Relaxed structures: R-3m Y2C(0001) on R-3m SrSn2As2(0001)

4 cells of Y2C(0001) on 3 of SrSn2As2(0001), with [11-20] along [10-10]; the film is strained by +1.5% and +1.5% in the plane and −0.8% along its normal. The learned potential PET-MAD placed the film on the substrate, for up to three pairs of terminations. DFT then relaxed up to 6 Å on each side of the interface, with the rest of the substrate held and the rest of the film rigid, and the same atoms of each slab alone.

The interface (12 As, 8 C, 12 Sn, 6 Sr and 16 Y atoms), relaxed in r2SCAN+rVV10:
54
Lattice="0 7.3261 0 -6.3446 -3.6631 0 0 0 40.32" pbc="T T F"
Sn -2.116 -1.218 6.741
Sn -4.231 2.445 6.741
Sn -0.001 2.445 6.741
As -4.23 0.004 8.128
As 0 0.004 8.128
As -2.115 3.668 8.128
Sr -4.231 -2.438 10.058
Sr -2.116 1.225 10.058
Sr -0.001 4.888 10.058
As -2.115 -1.221 12.031
As -4.23 2.442 12.031
As 0 2.442 12.031
Sn -4.23 0 13.387
Sn 0 0 13.387
Sn -2.115 3.663 13.387
Sn -4.23 -2.442 15.626
Sn -2.115 1.221 15.626
Sn 0 4.884 15.626
As -2.115 -1.221 16.982
As -4.23 2.442 16.982
As 0 2.442 16.982
Sr -6.342 -3.637 18.905
Sr -2.127 3.658 18.923
Sr -4.218 0.003 18.99
As -2.038 1.245 20.918
As -4.219 4.836 20.938
As -0.052 4.952 20.884
Sn -2.304 -1.096 22.155
Sn -4.194 1.878 22.315
Sn -5.7 -0.829 22.376
Y -3.94 3.678 24.94
Y -0.719 5.473 24.927
Y -3.913 -0.014 24.981
Y -0.778 1.805 24.959
C -1.81 3.662 26.137
C -4.998 -1.846 26.196
C -1.782 -0.039 26.201
C -4.972 1.844 26.22
Y -6.041 -0.005 27.592
Y -2.868 1.831 27.595
Y -6.037 3.649 27.6
Y -2.855 5.481 27.591
Y -4.962 -1.806 30.895
Y -1.789 0.025 30.895
Y -4.962 1.856 30.895
Y -1.789 3.688 30.895
C -6.024 0.025 32.277
C -2.852 1.856 32.277
C -6.024 3.688 32.277
C -2.852 5.519 32.277
Y -3.907 0.023 33.542
Y -0.735 1.855 33.542
Y -3.907 3.686 33.542
Y -0.735 5.518 33.542

The strained slab of R-3m Y2C(0001) alone (8 C and 16 Y atoms), relaxed in r2SCAN+rVV10:
24
Lattice="0 7.3261 0 -6.3446 -3.6631 0 0 0 22.4" pbc="T T F"
Y -3.933 -0.001 6.96
Y -0.76 1.831 6.96
Y -3.933 3.662 6.96
Y -0.76 5.494 6.96
C -4.987 -1.828 8.136
C -1.815 0.003 8.136
C -4.987 1.835 8.136
C -1.815 3.667 8.136
Y -6.045 0.002 9.602
Y -2.873 1.833 9.602
Y -6.045 3.665 9.602
Y -2.873 5.496 9.602
Y -4.975 -1.829 12.884
Y -1.803 0.002 12.884
Y -4.975 1.833 12.884
Y -1.803 3.665 12.884
C -6.038 0.002 14.266
C -2.865 1.833 14.266
C -6.038 3.665 14.266
C -2.865 5.496 14.266
Y -3.921 0 15.531
Y -0.748 1.832 15.531
Y -3.921 3.663 15.531
Y -0.748 5.495 15.531
